Relaxed structures from a DFT study of ZnEt2 adsorbed on fluorinated monoclinic ZrO2(-111), with 18.0 F per nm²

They can include metastable forms and reference structures, such as a clean host or a free molecule. Learned potentials proposed many of the starting structures, and made any amorphous part.

A slab (C4F48H10O48ZnZr36), relaxed in r2SCAN+rVV10 with the first 48 atoms held:
147
Lattice="11.9703 0 0 -4.9808 11.1149 0 0 0 35" pbc="T T F"
F 9.416 1.998 5.005
F 3.769 5.708 5.004
F -1.879 9.416 5
F 6.556 1.361 5.582
F 0.907 5.067 5.582
F 7.224 8.771 5.582
F 2.499 2.95 5.812
F 8.819 6.657 5.812
F 3.168 10.36 5.813
F -0.054 2.424 5.918
F 6.268 6.127 5.92
F 0.618 9.832 5.919
F 1.662 0.015 6.116
F 7.983 3.722 6.116
F 2.332 7.427 6.116
F 10.669 0.321 6.457
F 5.018 4.027 6.457
F -0.633 7.733 6.457
Zr 9.733 2.516 6.792
Zr 4.082 6.221 6.792
Zr -1.568 9.925 6.79
O 4.276 0.652 6.855
O -1.375 4.358 6.854
O 4.945 8.062 6.856
Zr 6.382 0.217 7.083
Zr 0.731 3.923 7.081
Zr 7.05 7.628 7.082
Zr 3.832 2.529 7.253
Zr -1.818 6.235 7.253
Zr 4.502 9.94 7.253
F 8.421 0.907 7.529
F 2.77 4.612 7.528
F -2.88 8.319 7.529
Zr 0.495 0.382 7.725
Zr 6.815 4.087 7.724
Zr 1.165 7.793 7.724
F 1.828 2.098 7.913
F 8.149 5.802 7.914
F 2.499 9.507 7.915
O 5.924 2.207 7.965
O 0.273 5.912 7.965
O 6.593 9.617 7.966
O -0.662 2.122 8.224
O 5.658 5.827 8.225
O 0.008 9.533 8.225
O 8.57 3.279 8.473
O 2.92 6.984 8.473
O -2.73 10.69 8.473
O 3.855 2.967 9.194
O -1.799 6.667 9.208
O 4.519 10.372 9.202
O 6.658 0.244 9.521
O 1.005 3.948 9.514
O 7.333 7.658 9.534
O 0.228 0.285 9.841
O 6.544 3.995 9.842
O 0.891 7.699 9.842
Zr 5.565 2.02 10.126
Zr -0.092 5.726 10.14
Zr 6.207 9.441 10.147
O 4.246 0.464 10.299
Zr -0.288 2.361 10.326
O -1.395 4.166 10.319
Zr 6.043 6.076 10.348
O 4.917 7.873 10.308
Zr 0.389 9.775 10.336
O 9.713 1.742 10.537
Zr 8.604 3.542 10.543
Zr 2.958 7.244 10.546
Zr -2.685 10.953 10.525
O 4.082 5.441 10.577
O -1.585 9.143 10.567
Zr 2.777 3.881 10.74
Zr 8.439 0.178 10.768
Zr -2.867 7.565 10.761
O 1.778 1.906 11.026
O 8.1 5.61 11.042
O 2.452 9.316 11.028
O 7.317 1.961 11.382
O 1.678 5.661 11.365
O -3.982 9.367 11.399
O 4.469 2.918 11.675
O -1.174 6.621 11.717
O 5.168 10.371 11.7
O -0.284 2.549 12.397
O 6.104 6.399 12.413
O 0.419 10.067 12.39
O 8.974 3.779 12.64
O 2.621 0.064 12.657
O 3.32 7.489 12.663
O 2.397 3.678 12.885
O -3.233 7.373 12.938
O 3.054 11.107 12.911
F 6.464 3.832 12.952
F 0.847 7.524 12.953
Zr 1.486 1.819 13.13
Zr 2.168 9.235 13.126
F 0.165 0.059 13.2
Zr 7.828 5.508 13.164
F -0.064 4.927 13.333
F 5.531 1.284 13.359
F 6.2 8.793 13.464
Zr 4.468 3.358 13.622
Zr -3.613 9.378 13.63
Zr -1.106 7.053 13.686
Zr 5.094 10.798 13.721
Zr 7.574 2.008 13.778
Zr 1.989 5.669 13.778
O 4.103 5.255 13.936
O -1.553 8.955 13.881
O 9.645 1.598 14.012
Zr -1.422 3.395 14.099
Zr 4.92 7.122 14.124
Zr -0.742 10.811 14.114
F 3.282 1.84 14.421
F -2.308 5.522 14.397
F 3.895 9.258 14.439
F 0.99 9.577 14.748
F 0.365 2.264 14.754
F 6.681 5.923 14.775
F 8.3 3.553 14.926
F 0.354 6.528 15.012
F 2.818 7.101 15.002
F -2.854 10.778 14.982
F 5.802 2.95 15.063
F 7.936 8.445 15.247
F 7.403 0.847 15.275
F 1.923 4.474 15.268
F 6.049 10.598 15.375
F 4.552 0.157 15.919
F -1.171 3.843 15.918
H -2.082 7.373 15.938
F 5.23 7.601 15.921
H -0.646 8.365 16.369
C -1.516 7.837 16.773
H 0.952 0.884 16.891
H -0.362 6.049 17.321
Zn -2.793 9.138 17.483
C -1.065 6.76 17.759
C 1.143 0.721 17.952
H -1.912 6.188 18.143
H 6.945 10.027 18.084
H 2.153 1.083 18.16
C -4.013 10.361 18.333
H 0.449 1.363 18.503
H -0.568 7.219 18.616
H -3.911 10.239 19.417

A slab (C4F48H10O48ZnZr36), relaxed in r2SCAN+rVV10 with the first 48 atoms held:
147
Lattice="11.9703 0 0 -4.9808 11.1149 0 0 0 35" pbc="T T F"
F 9.416 1.998 5.005
F 3.769 5.708 5.004
F -1.879 9.416 5
F 6.556 1.361 5.582
F 0.907 5.067 5.582
F 7.224 8.771 5.582
F 2.499 2.95 5.812
F 8.819 6.657 5.812
F 3.168 10.36 5.813
F -0.054 2.424 5.918
F 6.268 6.127 5.92
F 0.618 9.832 5.919
F 1.662 0.015 6.116
F 7.983 3.722 6.116
F 2.332 7.427 6.116
F 10.669 0.321 6.457
F 5.018 4.027 6.457
F -0.633 7.733 6.457
Zr 9.733 2.516 6.792
Zr 4.082 6.221 6.792
Zr -1.568 9.925 6.79
O 4.276 0.652 6.855
O -1.375 4.358 6.854
O 4.945 8.062 6.856
Zr 6.382 0.217 7.083
Zr 0.731 3.923 7.081
Zr 7.05 7.628 7.082
Zr 3.832 2.529 7.253
Zr -1.818 6.235 7.253
Zr 4.502 9.94 7.253
F 8.421 0.907 7.529
F 2.77 4.612 7.528
F -2.88 8.319 7.529
Zr 0.495 0.382 7.725
Zr 6.815 4.087 7.724
Zr 1.165 7.793 7.724
F 1.828 2.098 7.913
F 8.149 5.802 7.914
F 2.499 9.507 7.915
O 5.924 2.207 7.965
O 0.273 5.912 7.965
O 6.593 9.617 7.966
O -0.662 2.122 8.224
O 5.658 5.827 8.225
O 0.008 9.533 8.225
O 8.57 3.279 8.473
O 2.92 6.984 8.473
O -2.73 10.69 8.473
O 3.849 2.962 9.201
O -1.796 6.672 9.194
O 4.521 10.371 9.209
O 6.664 0.248 9.533
O 1.007 3.949 9.519
O 7.324 7.652 9.515
O 0.221 0.288 9.843
O 6.548 3.989 9.841
O 0.894 7.7 9.841
Zr 5.538 2.03 10.145
Zr -0.087 5.725 10.125
Zr 6.227 9.431 10.142
O 4.247 0.463 10.307
Zr -0.282 2.365 10.336
O -1.405 4.168 10.298
Zr 6.033 6.066 10.328
O 4.925 7.871 10.32
Zr 0.392 9.78 10.348
Zr 8.615 3.543 10.525
O 4.064 5.446 10.54
Zr 2.954 7.247 10.544
Zr -2.692 10.949 10.546
O 9.715 1.733 10.566
O -1.569 9.146 10.577
Zr -2.875 7.585 10.741
Zr 8.433 0.156 10.763
Zr 2.787 3.883 10.765
O 1.781 1.906 11.027
O 8.097 5.61 11.028
O 2.45 9.316 11.043
O 7.319 1.956 11.398
O 1.666 5.666 11.379
O -3.973 9.366 11.367
O 4.495 2.957 11.696
O -1.181 6.623 11.674
O 5.146 10.328 11.719
O -0.252 2.654 12.391
O 6.039 6.258 12.4
O 0.452 10.102 12.412
O 3.324 7.483 12.641
O 2.652 0.081 12.661
O 8.946 3.768 12.653
O 2.383 3.698 12.909
O -3.254 7.382 12.887
O 3.086 11.08 12.94
F 0.177 0.114 12.955
F 0.815 7.537 12.951
Zr 1.499 1.825 13.126
Zr 7.807 5.521 13.136
F 6.483 3.766 13.173
Zr 2.179 9.214 13.164
F 6.255 8.635 13.333
F -0.117 4.989 13.357
F 5.531 1.38 13.458
Zr 7.681 1.972 13.636
Zr -1.181 7.064 13.62
Zr 4.426 3.389 13.712
Zr 5.212 10.761 13.689
Zr 1.925 5.713 13.778
Zr -3.664 9.373 13.778
O 9.741 1.548 13.896
O -1.55 8.961 13.937
O 3.996 5.301 14.012
Zr -1.412 3.401 14.109
Zr 4.9 7.098 14.097
Zr -0.732 10.826 14.119
F 3.229 1.851 14.438
F -2.363 5.546 14.42
F 4.013 9.226 14.395
F 0.322 2.169 14.748
F 6.682 5.956 14.758
F 1.031 9.628 14.774
F 2.653 7.256 14.928
F 8.426 3.391 14.971
F 6.672 10.234 15.013
F -2.836 10.81 14.998
F 0.153 6.656 15.062
F 7.266 1.035 15.252
F 1.752 4.552 15.275
F 8.238 8.178 15.267
F 5.406 3.184 15.352
F 4.557 0.188 15.919
F -1.109 3.854 15.919
F 5.155 7.552 15.914
H 4.236 11.063 15.942
H 10.653 0.932 16.39
C 9.779 0.403 16.785
H 5.944 9.722 17.324
Zn 8.502 1.712 17.479
H 7.137 3.771 17.5
H 5.429 1.891 17.695
C 5.239 10.431 17.764
H 4.387 9.858 18.135
C 7.254 2.967 18.235
C 5.888 2.357 18.568
H 5.73 10.881 18.63
H 5.189 3.115 18.936
H 7.695 3.429 19.123
H 5.964 1.589 19.341

A slab (C4F48H10O48ZnZr36), relaxed in r2SCAN+rVV10 with the first 48 atoms held:
147
Lattice="11.9703 0 0 -4.9808 11.1149 0 0 0 35" pbc="T T F"
F 9.416 1.998 5.005
F 3.769 5.708 5.004
F -1.879 9.416 5
F 6.556 1.361 5.582
F 0.907 5.067 5.582
F 7.224 8.771 5.582
F 2.499 2.95 5.812
F 8.819 6.657 5.812
F 3.168 10.36 5.813
F -0.054 2.424 5.918
F 6.268 6.127 5.92
F 0.618 9.832 5.919
F 1.662 0.015 6.116
F 7.983 3.722 6.116
F 2.332 7.427 6.116
F 10.669 0.321 6.457
F 5.018 4.027 6.457
F -0.633 7.733 6.457
Zr 9.733 2.516 6.792
Zr 4.082 6.221 6.792
Zr -1.568 9.925 6.79
O 4.276 0.652 6.855
O -1.375 4.358 6.854
O 4.945 8.062 6.856
Zr 6.382 0.217 7.083
Zr 0.731 3.923 7.081
Zr 7.05 7.628 7.082
Zr 3.832 2.529 7.253
Zr -1.818 6.235 7.253
Zr 4.502 9.94 7.253
F 8.421 0.907 7.529
F 2.77 4.612 7.528
F -2.88 8.319 7.529
Zr 0.495 0.382 7.725
Zr 6.815 4.087 7.724
Zr 1.165 7.793 7.724
F 1.828 2.098 7.913
F 8.149 5.802 7.914
F 2.499 9.507 7.915
O 5.924 2.207 7.965
O 0.273 5.912 7.965
O 6.593 9.617 7.966
O -0.662 2.122 8.224
O 5.658 5.827 8.225
O 0.008 9.533 8.225
O 8.57 3.279 8.473
O 2.92 6.984 8.473
O -2.73 10.69 8.473
O 3.849 2.96 9.201
O -1.797 6.675 9.193
O 4.519 10.373 9.21
O 6.666 0.248 9.54
O 1.006 3.946 9.516
O 7.323 7.651 9.514
O 0.221 0.29 9.842
O 6.55 3.991 9.841
O 0.895 7.703 9.841
Zr -0.088 5.723 10.122
Zr 6.225 9.433 10.144
Zr 5.54 2.033 10.151
O 4.248 0.464 10.311
Zr -0.281 2.365 10.336
O -1.405 4.167 10.297
Zr 6.035 6.066 10.325
O 4.926 7.87 10.326
Zr 0.393 9.783 10.348
Zr 8.615 3.542 10.527
O 4.066 5.445 10.534
Zr 2.953 7.241 10.539
Zr -2.693 10.949 10.545
O 9.716 1.732 10.569
O -1.566 9.148 10.579
Zr -2.874 7.588 10.74
Zr 8.436 0.158 10.772
Zr 2.79 3.882 10.764
O 1.782 1.906 11.028
O 8.101 5.61 11.031
O 2.457 9.315 11.047
O 7.321 1.959 11.404
O 1.662 5.661 11.37
O -3.971 9.369 11.359
O 4.502 2.967 11.697
O -1.184 6.623 11.67
O 5.143 10.324 11.724
O -0.256 2.651 12.394
O 6.048 6.26 12.399
O 0.459 10.106 12.414
O 3.306 7.44 12.63
O 2.648 0.076 12.668
O 8.951 3.763 12.653
O 2.385 3.701 12.908
O -3.248 7.392 12.891
F 0.807 7.549 12.936
F 0.18 0.115 12.952
O 3.09 11.085 12.969
Zr 1.496 1.83 13.123
Zr 7.821 5.52 13.136
F 6.487 3.77 13.22
Zr 2.184 9.201 13.151
F -0.114 4.992 13.345
F 6.293 8.649 13.357
F 5.531 1.396 13.462
Zr -1.179 7.07 13.614
Zr 7.703 1.982 13.652
Zr 4.42 3.394 13.725
Zr 5.22 10.757 13.701
Zr 1.924 5.726 13.769
Zr -3.644 9.389 13.787
O -1.528 8.969 13.943
O 9.757 1.544 13.951
O 3.994 5.311 14.016
Zr -1.401 3.408 14.13
Zr 4.914 7.09 14.076
Zr -0.721 10.841 14.118
F 4.044 9.157 14.305
F 3.224 1.848 14.434
F -2.361 5.561 14.417
F 0.333 2.18 14.755
F 6.702 5.981 14.757
F 1.084 9.681 14.78
F 2.618 7.291 14.914
F 8.464 3.424 14.973
F 0.159 6.653 15.048
F 6.687 10.294 15.036
F -2.811 10.811 15.016
F 7.209 1.154 15.29
F 1.775 4.568 15.273
F 8.254 8.206 15.283
F 5.33 3.221 15.4
H 3.942 10.987 15.631
F 4.576 0.206 15.918
F -1.038 3.942 15.902
F 5.128 7.528 15.909
H 4.965 9.924 16.659
C 4.295 10.785 16.66
H 10.898 1.149 16.77
H -0.161 8.808 16.83
C 9.937 0.915 17.24
H 9.295 1.794 17.151
Zn 2.595 10.269 17.481
H 0.865 7.665 17.679
C 0.24 8.55 17.812
H 10.147 0.779 18.303
H -0.608 8.257 18.438
C 1.008 9.726 18.425
H 0.357 10.602 18.501
H 1.312 9.479 19.448
